Relaxed surfaces of LaTh3CN3 (Pm-3m)

Miller indices refer to the conventional cell with roughly a = 5.2 Å. A slab's termination, or an adsorbate's site, needn't be the most stable one. Unless it was free, the lattice is the bulk crystal's, which may come from another functional.

A (100) slab (2 C, 2 La, 6 N and 6 Th atoms), relaxed in RPBE with the first 8 atoms held:
16
Lattice="5.2825 0 0 0 5.2825 0 0 0 23.5637" pbc="T T F"
N 0 0 10.461
Th 2.641 0 10.461
Th 0 2.641 10.461
C 2.641 2.641 10.461
La 0 0 13.102
N 2.641 0 13.102
N 0 2.641 13.102
Th 2.641 2.641 13.102
La 0 0 7.887
N 2.641 0 8.018
N 0 2.641 8.018
Th 2.641 2.641 7.979
Th 2.641 0 15.614
Th 0 2.641 15.614
C 2.641 2.641 15.594
N 0 0 15.669

A (100) slab (2 C, 2 La, 6 N and 6 Th atoms), relaxed in RPBE with the first 8 atoms held:
16
Lattice="5.2825 0 0 0 5.2825 0 0 0 23.5637" pbc="T T F"
La 0 0 6.637
Th 2.641 2.641 6.729
N 2.641 0 6.768
N 0 2.641 6.768
N 0 0 9.211
Th 2.641 0 9.211
Th 0 2.641 9.211
C 2.641 2.641 9.211
La 0 0 11.856
Th 2.641 2.641 11.896
N 2.641 0 12.113
N 0 2.641 12.113
N 0 0 14.443
C 2.641 2.641 14.365
Th 2.641 0 14.458
Th 0 2.641 14.458

A (100) slab (2 C, 2 La, 6 N and 6 Th atoms), relaxed in RPBE with the first 8 atoms held:
16
Lattice="5.2825 0 0 0 5.2825 0 0 0 23.5637" pbc="T T F"
N 0 0 6.645
Th 2.641 0 6.699
Th 0 2.641 6.699
C 2.641 2.641 6.719
La 0 0 9.211
N 2.641 0 9.211
N 0 2.641 9.211
Th 2.641 2.641 9.211
Th 2.641 0 11.85
Th 0 2.641 11.85
N 0 0 12.021
C 2.641 2.641 12.057
N 2.641 0 14.298
N 0 2.641 14.298
Th 2.641 2.641 14.407
La 0 0 14.468

A (100) slab with H added as an adsorbate (2 C, 1 H, 2 La, 6 N and 6 Th atoms), relaxed in RPBE with the first 8 atoms held:
17
Lattice="5.2825 0 0 0 5.2825 0 0 0 23.5637" pbc="T T F"
La 0 0 6.637
Th 2.641 2.641 6.729
N 2.641 0 6.768
N 0 2.641 6.768
N 0 0 9.211
Th 2.641 0 9.211
Th 0 2.641 9.211
C 2.641 2.641 9.211
La 5.281 0.002 11.813
Th 2.638 2.644 11.856
N 2.639 0.002 12.036
N 5.281 2.643 12.036
Th 2.64 0.005 14.372
N 5.27 0.012 14.421
C 2.636 2.646 14.411
Th 5.277 2.643 14.372
H 2.614 2.668 15.554

A (100) slab with H added as an adsorbate (2 C, 1 H, 2 La, 6 N and 6 Th atoms), relaxed in RPBE with the first 8 atoms held:
17
Lattice="5.2825 0 0 0 5.2825 0 0 0 23.5637" pbc="T T F"
N 0 0 6.645
Th 2.641 0 6.699
Th 0 2.641 6.699
C 2.641 2.641 6.719
La 0 0 9.211
N 2.641 0 9.211
N 0 2.641 9.211
Th 2.641 2.641 9.211
Th 2.643 0 11.898
Th 0 2.643 11.898
N 0.036 0.036 12.043
C 2.623 2.623 12.002
N 5.027 2.706 14.236
N 2.706 5.027 14.236
Th 2.691 2.691 14.514
La 0.064 0.064 14.605
H 1.451 1.451 16.122

A (100) slab (2 C, 2 La, 6 N and 6 Th atoms), relaxed in RPBE with the first 8 atoms held:
16
Lattice="5.2825 0 0 0 5.2825 0 0 0 23.5637" pbc="T T F"
N 0 0 6.645
Th 2.641 0 6.699
Th 0 2.641 6.699
C 2.641 2.641 6.719
La 0 0 9.211
N 2.641 0 9.211
N 0 2.641 9.211
Th 2.641 2.641 9.211
Th 5.281 2.636 11.847
Th 2.636 5.281 11.847
N 0.003 0.003 12.012
C 2.644 2.644 12.037
N 5.12 2.684 14.309
N 2.684 5.12 14.309
Th 2.703 2.703 14.415
La 5.276 5.276 14.455
